Relaxed surfaces of SrAl2LiN3 (P63/mmc)

Miller indices refer to the conventional cell with roughly a = 3.3 Å, c = 17.4 Å. A slab's termination, or an adsorbate's site, needn't be the most stable one. Unless it was free, the lattice is the bulk crystal's, which may come from another functional.

A (11-22) slab (28 Al, 14 Li, 42 N and 14 Sr atoms), relaxed in r2SCAN:
98
Lattice="5.72 0 0 0 17.7814 0 0 0 26.7575" pbc="T T F"
Li 1.021 2.874 7.042
Li 2.064 14.21 7.474
Sr 5.063 10.878 7.64
N 5.143 3.888 7.942
N 3.619 12.995 8.092
N 0.945 1.374 8.256
N 1.744 10.26 8.334
Al 5.073 2.236 8.625
Al 2.32 11.919 8.739
Sr 0.093 17.031 8.658
Al 0.663 4.767 8.863
Sr 2.874 8.036 8.872
N 1.931 15.264 9.103
N 1.181 6.441 9.293
Al 3.54 14.351 9.311
N 3.866 1.305 9.666
Al 1.982 1.987 9.708
N 1.876 3.829 9.934
Li 3.895 4.174 9.895
N 4.785 10.026 9.927
N 0.995 12.447 9.885
Al 0.877 10.485 10.085
Li 4.824 12.234 10.133
Al 0.915 14.261 10.405
N 4.775 14.952 10.532
Sr 2.863 17.06 10.657
Al 2.041 5.523 10.758
Sr 5.614 7.747 10.792
N 3.743 6.218 10.986
N 1.001 0.962 11.234
Al 4.794 1.687 11.38
N 1.869 9.732 11.488
Al 3.755 10.415 11.493
N 4.769 3.453 11.622
N 3.73 12.236 11.625
Li 0.968 3.402 11.73
Li 1.841 12.216 11.776
Al 3.741 13.963 12.087
N 1.836 14.644 12.105
Al 4.754 5.143 12.208
N 0.953 5.845 12.402
Sr 5.71 16.627 12.412
Sr 2.804 7.692 12.7
N 3.842 0.623 12.757
Al 1.926 1.341 12.956
N 4.692 9.501 13.047
Al 0.856 10.188 13.138
N 1.933 3.065 13.379
Li 3.85 3.065 13.379
N 0.851 11.956 13.379
Li 4.671 11.956 13.379
Al 0.856 13.724 13.619
N 4.692 14.411 13.711
Al 1.926 4.79 13.802
N 3.842 5.508 14
Sr 2.804 16.22 14.057
Sr 5.71 7.285 14.345
N 0.953 0.286 14.355
Al 4.754 0.988 14.55
N 1.836 9.269 14.652
Al 3.741 9.949 14.67
Li 0.968 2.728 15.027
Li 1.841 11.696 14.982
N 4.769 2.678 15.135
N 3.73 11.676 15.133
Al 3.755 13.498 15.264
N 1.869 14.18 15.269
Al 4.794 4.443 15.377
N 1.001 5.169 15.523
N 3.743 17.694 15.771
Al 2.041 0.608 16
Sr 5.614 16.165 15.965
Sr 2.863 6.852 16.1
N 4.775 8.96 16.225
Al 0.915 9.651 16.352
Li 4.824 11.678 16.625
Al 0.877 13.427 16.672
N 1.876 2.302 16.823
N 4.785 13.886 16.83
Li 3.895 1.957 16.862
N 0.995 11.465 16.873
Al 1.982 4.144 17.05
N 3.866 4.826 17.091
Al 3.54 9.561 17.447
N 1.181 17.471 17.464
N 1.931 8.648 17.655
Al 0.663 1.364 17.894
Sr 2.874 15.876 17.885
Al 2.32 11.994 18.018
Al 5.073 3.894 18.133
Sr 0.093 6.881 18.1
N 1.744 13.652 18.424
N 0.945 4.757 18.501
N 3.619 10.917 18.666
N 5.143 2.243 18.816
Sr 5.063 13.034 19.117
Li 2.064 9.702 19.283
Li 1.021 3.257 19.716

A (11-22) slab (28 Al, 14 Li, 42 N and 14 Sr atoms), relaxed in r2SCAN with the first 38 atoms held:
98
Lattice="5.72 0 0 0 17.7814 0 0 0 26.4207" pbc="T T F"
Al 4.767 1.641 11.092
Al 3.813 10.532 11.092
Li 0.953 3.372 11.419
N 4.767 3.372 11.419
Li 1.907 12.263 11.419
N 3.813 12.263 11.419
Al 4.767 5.103 11.747
Al 3.813 13.994 11.747
N 0.953 5.882 11.894
N 1.907 14.773 11.894
Sr 2.86 7.664 12.231
Sr 0 16.555 12.231
N 3.813 0.555 12.568
N 4.767 9.446 12.568
Al 1.907 1.334 12.715
Al 0.953 10.225 12.715
N 1.907 3.065 13.042
Li 3.813 3.065 13.042
N 0.953 11.956 13.042
Li 4.767 11.956 13.042
Al 1.907 4.796 13.369
Al 0.953 13.687 13.369
N 3.813 5.576 13.516
N 4.767 14.466 13.516
Sr 0 7.357 13.853
Sr 2.86 16.248 13.853
N 0.953 0.248 14.19
N 1.907 9.139 14.19
Al 4.767 1.028 14.337
Al 3.813 9.918 14.337
Li 0.953 2.759 14.664
N 4.767 2.759 14.664
Li 1.907 11.649 14.664
N 3.813 11.649 14.664
Al 4.767 4.49 14.992
Al 3.813 13.38 14.992
N 0.953 5.269 15.139
N 1.907 14.16 15.139
Li 1.156 3.641 7.762
Li 1.704 12.531 7.762
N 0.769 1.335 8.04
N 4.774 3.919 7.988
Sr 2.652 7.904 7.981
N 2.091 10.226 8.04
N 3.806 12.81 7.988
Sr 0.208 16.794 7.981
Al 4.905 2.164 8.29
Al 3.675 11.055 8.29
Al 5.146 5.37 8.912
N 0.925 6.431 8.857
Al 3.434 14.26 8.912
N 1.935 15.321 8.857
N 3.722 1.36 9.484
Al 1.787 1.841 9.507
N 4.858 10.251 9.484
Al 1.073 10.732 9.507
N 1.756 3.682 9.681
N 1.104 12.572 9.681
Li 3.653 3.571 9.814
Li 4.927 12.462 9.814
Al 1.934 5.439 10.102
Al 0.926 14.33 10.102
N 3.847 6.036 10.246
N 4.733 14.926 10.246
Sr 5.678 8.073 10.366
Sr 2.902 16.964 10.366
N 0.941 0.924 11.08
N 1.919 9.815 11.08
Sr 2.928 6.964 15.535
Sr 5.652 15.855 15.535
N 3.783 0.04 15.836
N 4.797 8.931 15.836
Al 1.889 0.634 15.95
Al 0.971 9.524 15.95
Li 3.775 2.583 16.288
Li 4.805 11.474 16.288
Al 2.003 4.321 16.442
Al 0.857 13.212 16.442
N 1.83 2.422 16.473
N 1.03 11.313 16.473
N 3.8 4.861 16.602
N 4.78 13.751 16.602
Al 4.994 0.482 17.166
N 1.949 8.496 17.25
Al 3.587 9.373 17.166
N 0.911 17.387 17.25
Sr 0.152 6.538 17.578
Sr 2.708 15.429 17.578
Al 0.638 2.809 17.805
Al 2.222 11.7 17.805
N 1.198 4.467 18.229
N 1.662 13.358 18.229
N 4.963 1.826 18.374
N 3.617 10.717 18.374
Sr 3.607 3.943 18.94
Sr 4.973 12.834 18.94
Li 0.712 0.368 19.071
Li 2.148 9.259 19.071

A (10-10) slab (16 Al, 8 Li, 24 N and 8 Sr atoms), relaxed in r2SCAN:
56
Lattice="3.3025 0 0 0 17.4721 0 0 0 27.7934" pbc="T T F"
N 1.651 4.368 7.727
Al 1.651 2.693 8.224
Al 1.651 6.043 8.224
Li 0 4.368 8.71
N 0 1.866 8.793
N 0 6.87 8.793
Sr 1.651 9.021 9.345
Sr 1.651 17.187 9.345
Li 0 13.104 10.338
N 0 4.368 10.61
N 0 10.432 10.629
N 0 15.776 10.629
Al 0 2.582 10.732
Al 0 6.154 10.732
N 1.651 13.104 11.242
Al 1.651 11.3 11.438
Al 1.651 14.908 11.438
N 1.651 1.846 11.569
Li 1.651 4.368 11.608
N 1.651 6.89 11.569
Sr 0 0.001 12.45
Sr 0 8.735 12.45
Li 1.651 13.104 13.282
N 1.651 10.597 13.383
N 1.651 15.611 13.383
Al 1.651 2.604 13.517
N 1.651 4.368 13.526
Al 1.651 6.132 13.517
Al 0 11.34 14.276
N 0 13.104 14.268
Al 0 14.868 14.276
N 0 1.861 14.41
N 0 6.875 14.41
Li 0 4.368 14.512
Sr 1.651 -0.001 15.344
Sr 1.651 8.737 15.344
N 0 10.582 16.224
Li 0 13.104 16.186
N 0 15.626 16.224
Al 0 2.564 16.355
Al 0 6.172 16.355
N 0 4.368 16.552
Al 1.651 11.318 17.062
Al 1.651 14.89 17.062
N 1.651 1.696 17.164
N 1.651 7.04 17.164
N 1.651 13.104 17.183
Li 1.651 4.368 17.456
Sr 0 0.285 18.448
Sr 0 8.451 18.448
N 1.651 10.602 19.001
N 1.651 15.606 19.001
Li 1.651 13.104 19.083
Al 0 11.429 19.57
Al 0 14.779 19.57
N 0 13.104 20.066

A (11-21) slab (28 Al, 14 Li, 42 N and 14 Sr atoms), relaxed in r2SCAN with the first 38 atoms held:
98
Lattice="5.72 0 0 2.86 17.5499 0 0 0 26.7367" pbc="T T F"
Li 0.953 3.883 11.228
N 4.767 3.883 11.228
Al 4.767 5.636 11.394
N 6.673 6.426 11.469
Sr 2.86 8.231 11.639
N 4.767 10.037 11.81
Al 6.673 10.826 11.884
Li 4.767 12.58 12.05
N 6.673 12.58 12.05
Al 6.673 14.334 12.216
N 4.767 15.123 12.29
Sr 2.86 16.928 12.461
N 3.813 1.184 12.632
Al 1.907 1.973 12.706
N 1.907 3.727 12.872
Li 3.813 3.727 12.872
Al 1.907 5.481 13.038
N 3.813 6.271 13.112
Sr 5.72 8.076 13.283
N 1.907 9.881 13.454
Al 3.813 10.671 13.528
N 3.813 12.424 13.694
Li 7.627 12.424 13.694
Al 3.813 14.178 13.86
N 7.627 14.968 13.934
Sr 5.72 16.773 14.105
N 0.953 1.029 14.276
Al 4.767 1.818 14.35
Li 0.953 3.572 14.516
N 4.767 3.572 14.516
Al 4.767 5.326 14.682
N 6.673 6.115 14.756
Sr 2.86 7.92 14.927
N 4.767 9.726 15.098
Al 6.673 10.515 15.172
Li 4.767 12.269 15.338
N 6.673 12.269 15.338
Al 6.673 14.023 15.504
Li 1.238 3.796 7.558
N 4.868 4.13 7.784
Sr 2.908 8.467 7.942
N 0.847 1.553 8.06
Al 4.99 2.412 8.252
Sr 3.034 16.842 8.254
N 6.762 6.776 8.401
Li 4.403 12.936 8.443
Al 5.259 5.679 8.512
N 6.603 12.87 8.533
N 4.704 10.256 8.727
Al 6.272 11.205 8.991
N 4.753 15.357 9.207
Al 6.307 14.399 9.348
N 3.796 1.667 9.491
Al 1.863 2.203 9.466
N 1.826 4.039 9.479
Li 3.727 3.942 9.583
Al 2.005 5.813 9.699
N 3.894 6.49 9.796
Sr 5.728 8.371 9.894
N 1.847 10.275 10.176
Al 3.767 10.932 10.217
N 3.867 12.722 10.33
Li 7.713 12.695 10.385
Al 3.771 14.501 10.581
N 7.575 15.143 10.639
Sr 5.736 17.168 10.557
N 0.968 1.401 11.126
Al 4.813 2.091 11.102
N 4.769 14.781 15.566
Sr 2.804 16.534 15.837
Al 1.897 1.55 15.896
N 3.837 0.977 15.972
Al 1.988 5.27 16.147
Li 3.81 3.557 16.184
N 3.762 5.861 16.218
N 1.801 3.36 16.426
N 1.957 9.731 16.678
Al 3.861 10.225 16.832
Sr 5.737 7.495 16.889
Li 1.995 12.15 16.918
Al 3.724 13.968 16.962
N 7.652 14.552 17.071
N 3.916 12.085 17.175
N 1.039 0.695 17.348
Al 5.13 1.529 17.284
Al 6.223 3.932 17.644
N 1.178 5.572 17.936
Sr 5.581 16.287 17.894
Al 6.52 10.195 18.024
Li 2.742 2.356 18.054
N 4.668 3.1 18.085
N 4.891 9.376 18.175
Al 5.154 12.603 18.416
Sr 3.591 5.463 18.631
N 4.557 14.283 18.719
N 6.527 11.664 19.107
Sr 7.879 13.791 19.465
Li 4.915 10.327 19.805
